Relaxed surfaces of Te3CoAl5O18 (Cmm2)

Miller indices refer to the conventional cell with roughly a = 6.3 Å, b = 18.9 Å, c = 8.7 Å. A slab's termination, or an adsorbate's site, needn't be the most stable one. Unless it was free, the lattice is the bulk crystal's, which may come from another functional.

A (010) slab (20 Al, 4 Co, 72 O and 12 Te atoms), relaxed in r2SCAN with the first 66 atoms held:
108
Lattice="6.2942 0 0 0 8.7357 0 0 0 32.4734" pbc="T T F"
Te 0 0.004 11.516
Al 3.147 1.443 11.519
O 1.235 1.469 11.516
O 5.059 1.469 11.516
Al 0 2.922 11.508
O 1.214 4.367 11.519
Te 3.147 4.366 11.528
O 5.08 4.367 11.519
Al 0 5.811 11.515
O 1.234 7.27 11.514
Al 3.147 7.301 11.521
O 5.06 7.27 11.514
O 3.147 0.002 12.73
O 3.147 2.898 12.754
O 3.147 5.846 12.757
O 0 2.897 13.428
O 0 5.836 13.427
O 0 8.713 13.453
Co 0 1.447 14.664
O 1.917 1.475 14.664
O 4.377 1.475 14.664
Al 3.147 2.938 14.664
Te 0 4.375 14.664
O 1.933 4.353 14.664
O 4.361 4.353 14.664
Co 3.147 5.816 14.664
Al 0 7.283 14.664
O 1.911 7.263 14.664
O 4.384 7.263 14.664
Te 3.147 8.731 14.664
O 0 2.897 15.9
O 0 5.836 15.902
O 0 8.713 15.876
O 3.147 0.002 16.598
O 3.147 2.898 16.575
O 3.147 5.846 16.572
Te 0 0.004 17.812
Al 3.147 1.443 17.809
O 1.235 1.469 17.812
O 5.059 1.469 17.812
Al 0 2.922 17.82
O 1.214 4.367 17.809
Te 3.147 4.366 17.8
O 5.08 4.367 17.809
Al 0 5.811 17.813
O 1.234 7.27 17.815
Al 3.147 7.301 17.807
O 5.06 7.27 17.815
O 3.147 0.003 19.029
O 3.147 2.904 19.042
O 3.147 5.835 19.034
O 0 0.003 19.741
O 0 2.904 19.728
O 0 5.835 19.736
Al 3.147 2.922 20.95
Te 3.147 0.004 20.958
Al 0 1.443 20.961
O 1.912 1.469 20.958
O 4.382 1.469 20.958
Te 0 4.366 20.97
O 1.933 4.367 20.96
O 4.361 4.367 20.96
Al 3.147 5.811 20.957
Al 0 7.301 20.963
O 1.913 7.27 20.955
O 4.381 7.27 20.955
O 0 0.001 7.148
O 0 2.923 7.08
O 0 5.819 7.082
Al 0 1.423 8.151
O 1.957 1.499 8.22
O 4.337 1.499 8.22
Te 0 4.371 8.242
O 1.992 4.371 8.24
O 4.302 4.371 8.24
O 1.957 7.241 8.225
O 4.337 7.241 8.225
Al 0 7.317 8.154
Te 3.147 0.003 8.421
Al 3.147 2.961 8.481
Al 3.147 5.779 8.487
O 0 0.004 9.597
O 0 2.916 9.573
O 0 5.821 9.576
O 3.147 0.004 10.289
O 3.147 2.896 10.288
O 3.147 5.845 10.298
O 0 0.001 22.203
O 0 2.891 22.168
O 0 5.844 22.206
O 3.147 2.942 22.869
O 3.147 5.812 22.88
O 3.147 8.69 22.875
Al 0 2.959 23.962
Co 0 5.801 24.039
Te 0 0.004 24.114
Co 3.147 1.445 24.148
O 1.238 1.547 24.154
O 5.056 1.547 24.154
O 1.163 4.335 24.215
O 5.131 4.335 24.215
Te 3.147 4.372 24.216
O 1.216 7.197 24.19
O 5.079 7.197 24.19
Al 3.147 7.268 24.216
O 3.147 0.055 25.253
O 3.147 2.865 25.366
O 3.147 5.816 25.38

A (010) slab (20 Al, 4 Co, 72 O and 12 Te atoms), relaxed in r2SCAN:
108
Lattice="6.2942 0 0 0 8.7357 0 0 0 32.458" pbc="T T F"
O 0 2.933 7.042
O 0 0.006 7.096
O 0 5.823 7.078
Al 0 1.42 8.086
Al 0 7.342 8.107
O 1.96 1.492 8.225
O 4.334 1.492 8.225
Te 0 4.363 8.221
O 1.992 4.368 8.244
O 4.302 4.368 8.244
O 1.96 7.252 8.231
O 4.335 7.252 8.231
Te 3.147 0.005 8.462
Al 3.147 2.955 8.507
Al 3.147 5.781 8.517
O 0 0.006 9.542
O 0 2.908 9.531
O 0 5.839 9.545
O 3.147 2.896 10.313
O 3.147 5.84 10.317
O 3.147 8.714 10.326
Al 0 2.935 11.419
Co 0 5.815 11.445
Te 0 8.728 11.447
O 1.238 1.483 11.501
Co 3.147 1.453 11.548
O 5.056 1.483 11.501
O 1.227 4.353 11.483
O 5.067 4.353 11.483
O 1.249 7.255 11.49
O 5.045 7.255 11.49
Te 3.147 4.373 11.569
Al 3.147 7.276 11.579
O 3.147 8.718 12.741
O 3.147 2.886 12.775
O 3.147 5.835 12.784
O 0 2.904 13.387
O 0 5.841 13.394
O 0 8.733 13.406
Al 0 1.441 14.613
Te 0 4.364 14.616
Al 0 7.3 14.617
Te 3.147 0.004 14.686
O 1.912 1.467 14.666
O 4.382 1.467 14.666
Al 3.147 2.918 14.705
O 1.936 4.363 14.66
O 4.359 4.363 14.66
Al 3.147 5.809 14.701
O 1.914 7.27 14.667
O 4.38 7.27 14.667
O 0 0.002 15.849
O 0 2.9 15.861
O 0 5.833 15.857
O 3.147 0.002 16.609
O 3.147 2.9 16.597
O 3.147 5.833 16.601
Te 0 0.004 17.772
Al 3.147 1.441 17.845
O 1.235 1.467 17.792
O 5.06 1.467 17.792
Al 0 2.918 17.753
O 1.212 4.363 17.798
Te 3.147 4.364 17.842
O 5.083 4.363 17.798
Al 0 5.809 17.757
O 1.233 7.27 17.791
Al 3.147 7.3 17.841
O 5.062 7.27 17.791
O 3.147 2.904 19.071
O 3.147 5.841 19.064
O 3.147 8.733 19.052
O 0 2.886 19.683
O 0 5.835 19.674
O 0 8.718 19.717
Co 0 1.453 20.91
Te 0 4.373 20.889
Al 0 7.276 20.879
O 1.909 1.483 20.957
O 4.385 1.483 20.957
Al 3.147 2.935 21.039
O 1.92 4.353 20.975
O 4.374 4.353 20.975
Co 3.147 5.815 21.013
O 1.898 7.255 20.968
O 4.396 7.255 20.968
Te 3.147 8.728 21.011
O 0 2.896 22.145
O 0 5.84 22.141
O 0 8.714 22.132
O 3.147 0.006 22.916
O 3.147 2.908 22.927
O 3.147 5.839 22.913
Al 0 5.781 23.941
Te 0 0.005 23.996
Al 0 2.955 23.951
O 1.187 1.492 24.233
O 5.107 1.492 24.233
O 1.155 4.368 24.214
Te 3.147 4.363 24.237
O 5.139 4.368 24.214
O 1.187 7.252 24.227
O 5.107 7.252 24.227
Al 3.147 1.42 24.372
Al 3.147 7.342 24.351
O 3.147 0.006 25.362
O 3.147 2.933 25.416
O 3.147 5.823 25.38

A (131) slab (30 Al, 6 Co, 108 O and 18 Te atoms), relaxed in r2SCAN with the first 54 atoms held:
162
Lattice="10.7671 0 0 -5.248 12.1582 0 0 0 25.0911" pbc="T T F"
O 9.715 1.965 11.103
O 5.051 3.55 11.099
O 0.782 6.017 11.097
O 6.887 7.609 11.096
O 2.623 10.068 11.097
O -2.036 11.661 11.103
Al 3.146 3.458 11.215
Al 8.53 3.461 11.217
Co -0.394 7.51 11.218
Co 4.99 7.51 11.218
Al -3.941 11.566 11.217
Al 1.442 11.563 11.214
O 5.522 0.882 11.329
O 1.265 3.372 11.326
O 7.361 4.932 11.326
O 3.093 7.428 11.319
O -1.587 8.993 11.313
O 4.944 11.475 11.324
O 1.326 0.892 12.439
O 7.433 2.472 12.432
O 3.166 4.933 12.43
O -1.492 6.52 12.438
O 5.014 8.98 12.433
O 0.345 10.578 12.432
Te 0.134 2.392 12.55
Te 5.522 2.38 12.545
Te 1.981 6.432 12.547
Te 7.355 6.437 12.541
Te -1.565 10.487 12.546
Te 3.813 10.479 12.535
O 3.609 2.289 12.654
O -1.057 3.884 12.655
O 5.441 6.345 12.654
O 0.782 7.936 12.654
O -3.479 10.399 12.658
O 2.627 11.983 12.654
O 9.772 1.396 13.762
O 5.501 3.894 13.753
O 0.833 5.452 13.755
O -3.406 7.936 13.763
O 2.684 9.498 13.759
O -1.566 11.985 13.761
Al 2.515 1.305 13.878
Al 7.89 1.299 13.864
Al -1.024 5.353 13.877
Al 4.34 5.361 13.867
Al 0.802 9.418 13.875
Al 6.195 9.404 13.872
O 5.989 1.209 13.988
O 1.335 2.8 13.995
O 7.837 5.263 13.988
O 3.166 6.855 13.989
O -1.099 9.316 13.989
O 5.006 10.896 13.98
O 0.728 1.388 7.062
O 6.644 2.568 7.105
O 2.602 5.458 7.091
O -2.252 6.619 7.084
O -0.31 10.762 7.11
O 3.254 2.309 7.235
O -1.309 4.106 7.239
O 5.121 6.383 7.246
O 0.583 8.196 7.222
O 4.446 9.37 7.151
O 7.51 0.053 7.288
O -3.88 10.507 7.281
Co -2.112 10.674 7.468
Co 3.308 10.776 7.483
Al 4.923 2.571 7.63
Al -0.4 2.679 7.62
Al 6.793 6.627 7.629
Al 1.47 6.762 7.619
Te 7.312 1.482 8.519
Te 1.997 1.562 8.459
O 9.237 1.675 8.504
O 4.955 4.083 8.52
Te -1.572 5.527 8.476
O 0.341 5.745 8.497
Te 3.863 5.668 8.489
O 6.831 8.136 8.514
Te 0.309 9.621 8.479
Te 5.702 9.695 8.529
O 2.244 9.812 8.537
O -2.119 12.123 8.502
O -1.641 9.404 8.633
O 0.915 3.152 8.736
O 7.288 5.32 8.743
O 2.775 7.238 8.743
O 4.536 11.271 8.676
O 5.405 1.295 8.776
O 0.844 0.596 9.757
O 7.32 2.973 9.798
O 2.721 4.693 9.788
O -1.606 7.066 9.759
O 4.561 8.754 9.826
O 0.24 11.075 9.816
Al 4.331 0.397 9.946
Al 9.719 0.507 9.941
Al 0.837 4.558 9.931
Al -2.748 8.553 9.93
O 7.824 0.351 10.015
O 3.169 1.948 9.964
O -1.091 4.394 9.975
Al 6.18 4.477 9.953
O 5.056 6.044 9.984
O 0.773 8.442 9.963
Al 2.708 8.62 9.955
O -3.88 10.089 10.011
Al 10.202 0.195 15.137
Al 4.865 0.297 15.144
O 1.364 0.381 15.109
O 7.827 2.769 15.114
O 3.198 4.45 15.112
O -1.1 6.827 15.11
Al 3.112 8.301 15.141
Al -2.227 8.4 15.139
O 5.045 8.486 15.115
O 0.744 10.878 15.113
Co 1.275 4.255 15.158
Co 6.7 4.344 15.154
O 8.313 0.063 15.296
O 3.722 1.804 15.296
O -0.623 4.129 15.287
O 5.539 5.855 15.281
O 1.223 8.17 15.293
O -3.367 9.911 15.299
O -0.663 1.58 16.35
O 5.606 3.513 16.366
O 1.18 5.627 16.369
O 7.435 7.563 16.353
O 3.024 9.686 16.351
O -1.485 11.612 16.352
O 6.081 0.688 16.58
O 1.773 3.077 16.575
Te 9.014 3.158 16.609
Te 3.69 3.297 16.596
O 7.913 4.746 16.57
O 3.617 7.127 16.58
Te 0.08 7.208 16.594
Te 5.531 7.348 16.609
O -1.013 8.794 16.58
O 5.456 11.182 16.578
Te 1.929 11.263 16.603
Te -3.394 11.398 16.6
Al 0.645 2.074 17.459
Al 6.103 2.197 17.465
Al 2.496 6.116 17.468
Al 7.924 6.254 17.46
Al 4.331 10.179 17.468
Al -0.996 10.304 17.467
O 1.582 0.665 17.84
O -1.169 6.481 17.844
O 0.68 10.537 17.847
O 7.772 2.435 17.86
O 3.416 4.703 17.857
O 5.253 8.762 17.854
O 4.379 2.207 17.987
O -0.483 3.369 17.999
O 6.205 6.25 17.998
O 1.351 7.409 17.988
O -2.719 10.31 17.999
O 3.195 11.473 17.998

A (130) slab (30 Al, 6 Co, 108 O and 18 Te atoms), relaxed in r2SCAN with the first 72 atoms held:
162
Lattice="8.7357 0 0 0 13.3522 0 0 0 27.1383" pbc="T T F"
O 2.897 3.099 11.104
O 5.836 3.1 11.105
O 8.713 3.082 11.087
O 0.003 7.537 11.091
O 2.904 7.546 11.101
O 5.835 7.54 11.095
O 0.002 11.984 11.088
O 2.898 12.001 11.105
O 5.846 12.003 11.107
O 1.475 0.87 11.586
O 4.353 0.858 11.597
O 7.263 0.874 11.581
O 1.469 5.325 11.583
O 4.367 5.308 11.596
O 7.27 5.326 11.585
O 1.469 9.774 11.582
O 4.367 9.761 11.598
O 7.27 9.772 11.581
Al 2.922 8.895 12.449
Al 2.938 0 12.456
Co 5.816 0 12.456
Te 8.731 0 12.456
Te 0.004 4.451 12.456
Al 2.922 4.457 12.462
Al 5.811 4.452 12.457
Te 0.004 8.901 12.455
Al 5.811 8.9 12.455
O 1.469 3.578 13.33
O 4.367 3.591 13.313
O 7.27 3.58 13.33
O 1.469 8.028 13.329
O 4.367 8.044 13.315
O 7.27 8.027 13.326
O 1.475 12.482 13.326
O 4.353 12.494 13.314
O 7.263 12.478 13.33
O 5.846 1.349 13.804
O 0.002 1.368 13.823
O 2.898 1.351 13.807
O 0.003 5.815 13.82
O 2.904 5.806 13.811
O 5.835 5.812 13.817
O 2.897 10.253 13.807
O 5.836 10.252 13.806
O 8.713 10.27 13.824
Al 1.443 2.224 14.68
Te 4.366 2.217 14.673
Al 7.301 2.222 14.678
Al 1.443 6.678 14.682
Te 4.366 6.684 14.689
Al 7.301 6.679 14.684
Co 1.447 11.127 14.681
Te 4.375 11.127 14.681
Al 7.283 11.127 14.681
O 0.003 3.086 15.542
O 5.835 3.09 15.545
O 0.002 7.534 15.539
O 8.713 11.984 15.538
O 2.904 3.096 15.551
O 2.898 7.551 15.555
O 5.846 7.553 15.558
O 2.897 12.001 15.555
O 5.836 12.002 15.556
O 1.469 0.874 16.033
O 4.367 0.857 16.046
O 7.27 0.875 16.036
O 1.469 5.324 16.032
O 4.367 5.311 16.049
O 7.27 5.321 16.031
O 1.475 9.772 16.036
O 4.353 9.76 16.048
O 7.263 9.776 16.032
O 1.429 0.672 7.002
O 7.293 0.671 7.009
O 1.457 5.108 7.031
O 1.434 9.571 7.009
O 7.3 9.572 7.014
O 4.355 0.609 7.053
O 4.397 5.094 7.089
O 7.248 5.187 7.06
O 4.371 9.513 7.057
Al 2.959 0.127 7.958
Al 5.754 0.137 7.963
Te 8.733 0.066 8.028
Co 5.783 4.468 8.031
Te 8.724 4.506 8.032
Al 2.967 4.57 8.009
Te 0 8.962 8.033
Al 2.974 9.039 7.965
Al 5.764 9.031 7.97
O 1.483 3.467 8.807
O 4.312 3.509 8.814
O 7.277 3.468 8.821
O 1.46 7.921 8.793
O 4.372 7.934 8.809
O 7.277 7.919 8.798
O 1.46 12.373 8.788
O 4.365 12.393 8.814
O 7.277 12.374 8.794
O 2.881 1.318 9.376
O 5.847 1.33 9.371
O 8.715 1.342 9.411
O 5.864 5.725 9.394
O 0.01 5.789 9.413
O 2.871 5.77 9.385
O 0.003 10.242 9.408
O 2.879 10.216 9.383
O 5.86 10.222 9.391
Co 1.451 2.227 10.227
Te 4.369 2.224 10.224
Al 7.28 2.234 10.245
Al 1.451 6.683 10.244
Te 4.368 6.661 10.211
Al 7.294 6.672 10.234
Al 1.453 11.135 10.243
Te 4.366 11.127 10.225
Al 7.291 11.135 10.246
Al 2.912 0.009 16.899
Al 5.822 0.004 16.893
Te 0 4.447 16.912
Al 2.92 4.456 16.889
Al 5.82 4.465 16.898
Al 2.929 8.9 16.897
Co 5.816 8.901 16.905
Te 8.73 8.895 16.917
Te 0.005 13.346 16.92
O 4.372 3.565 17.727
O 1.491 7.957 17.732
O 4.357 8.018 17.727
O 4.367 12.463 17.724
O 7.25 3.541 17.754
O 1.484 3.556 17.766
O 7.239 7.995 17.753
O 1.494 12.44 17.757
O 7.249 12.44 17.757
O 2.909 1.249 18.344
O 5.826 1.241 18.346
O 0.004 1.265 18.325
O 2.922 5.697 18.319
O 5.838 5.708 18.343
O 8.671 5.735 18.316
O 2.898 10.138 18.337
O 5.844 10.133 18.329
O 0.008 10.161 18.332
Te 4.37 2.29 19.106
Co 1.411 6.696 19.096
Te 4.361 6.748 19.121
Al 7.307 6.798 19.135
Te 4.365 11.168 19.087
Al 1.394 2.364 19.179
Al 7.344 2.358 19.174
Al 1.402 11.252 19.174
Al 7.362 11.252 19.166
O 0.019 7.322 20.031
O 8.734 2.834 20.09
O 2.936 2.898 20.129
O 5.806 2.897 20.126
O 2.862 7.418 20.074
O 5.811 7.37 20.13
O 0.011 11.736 20.088
O 2.946 11.789 20.121
O 5.814 11.755 20.108

A (110) slab (20 Al, 4 Co, 72 O and 12 Te atoms), relaxed in r2SCAN with the first 48 atoms held:
108
Lattice="8.7357 0 0 0 9.9523 0 0 0 26.7701" pbc="T T F"
O 4.367 8.347 11.131
O 7.27 8.349 11.111
O 1.469 8.352 11.11
Al 1.443 4.974 11.287
Te 4.366 4.965 11.284
Al 7.301 4.972 11.286
O 4.353 1.606 11.444
O 1.475 1.601 11.459
O 7.263 1.599 11.465
O 0.003 6.131 11.672
O 2.904 6.144 11.676
O 5.835 6.136 11.674
Te 0.004 7.961 12.282
Al 2.922 7.954 12.28
Al 5.811 7.96 12.282
O 2.897 9.775 12.887
O 5.836 9.773 12.886
O 8.713 9.798 12.894
O 1.469 4.372 13.101
O 4.367 4.363 13.12
O 7.27 4.374 13.103
Co 1.447 0.995 13.278
Te 4.375 0.995 13.278
Al 7.283 0.995 13.278
O 4.367 7.58 13.435
O 1.469 7.571 13.454
O 7.27 7.568 13.452
O 8.713 2.144 13.661
O 2.897 2.168 13.668
O 5.836 2.169 13.669
Te 0.004 3.982 14.273
Al 2.922 3.989 14.275
Al 5.811 3.982 14.273
O 0.003 5.812 14.883
O 2.904 5.799 14.879
O 5.835 5.807 14.881
O 1.475 0.389 15.096
O 4.353 0.384 15.111
O 7.263 0.391 15.09
Al 1.443 6.969 15.269
Te 4.366 6.977 15.272
Al 7.301 6.971 15.269
O 1.469 3.591 15.445
O 4.367 3.595 15.424
O 7.27 3.594 15.444
O 0.002 8.117 15.652
O 2.898 8.14 15.659
O 5.846 8.143 15.66
O 1.451 6.05 7.082
O 7.309 6.057 7.081
O 4.384 6.16 7.185
Al 2.973 6.129 8.193
Al 5.791 6.136 8.201
Te 0.011 6.055 8.259
O 0.011 7.921 8.736
O 2.783 7.879 8.784
O 5.98 7.893 8.788
O 1.443 2.446 9.135
O 7.247 2.427 9.11
O 4.459 2.33 9.179
Te 4.356 9.072 9.274
Al 1.424 8.972 9.427
Al 7.32 8.971 9.428
O 8.733 0.157 9.538
O 1.459 5.583 9.47
O 4.379 5.582 9.471
O 7.291 5.582 9.468
O 2.772 0.225 9.655
O 5.958 0.241 9.73
Al 2.925 2.053 10.215
Te 8.724 2.059 10.228
Co 5.811 1.996 10.254
O 2.895 3.811 10.911
O 5.853 3.787 10.932
O 0 3.857 10.955
Al 2.937 9.911 16.236
Co 5.818 9.945 16.253
Te 8.732 9.928 16.255
O 5.867 1.769 16.95
O 0.003 1.798 16.977
O 2.868 1.775 16.959
O 1.455 6.333 17.09
O 4.371 6.344 17.077
O 7.279 6.322 17.087
Al 1.414 3.024 17.156
Te 4.362 3.01 17.212
Al 7.33 3.027 17.153
O 1.484 9.537 17.431
O 4.357 9.578 17.394
O 7.251 9.568 17.422
O 0.004 4.001 17.762
O 5.883 4.031 17.781
O 2.855 4.052 17.774
Te 0.001 5.96 18.37
Al 2.933 5.961 18.444
Al 5.801 5.98 18.449
O 8.681 7.839 18.945
O 2.899 7.802 18.976
O 5.851 7.813 19.002
Co 1.407 9.027 19.2
Te 4.37 9.055 19.216
Al 7.315 9.085 19.196
O 4.368 5.568 19.38
O 1.449 5.577 19.464
O 7.285 5.566 19.46
O 0.029 0.072 19.742
O 2.881 0.167 19.742
O 5.82 0.146 19.807
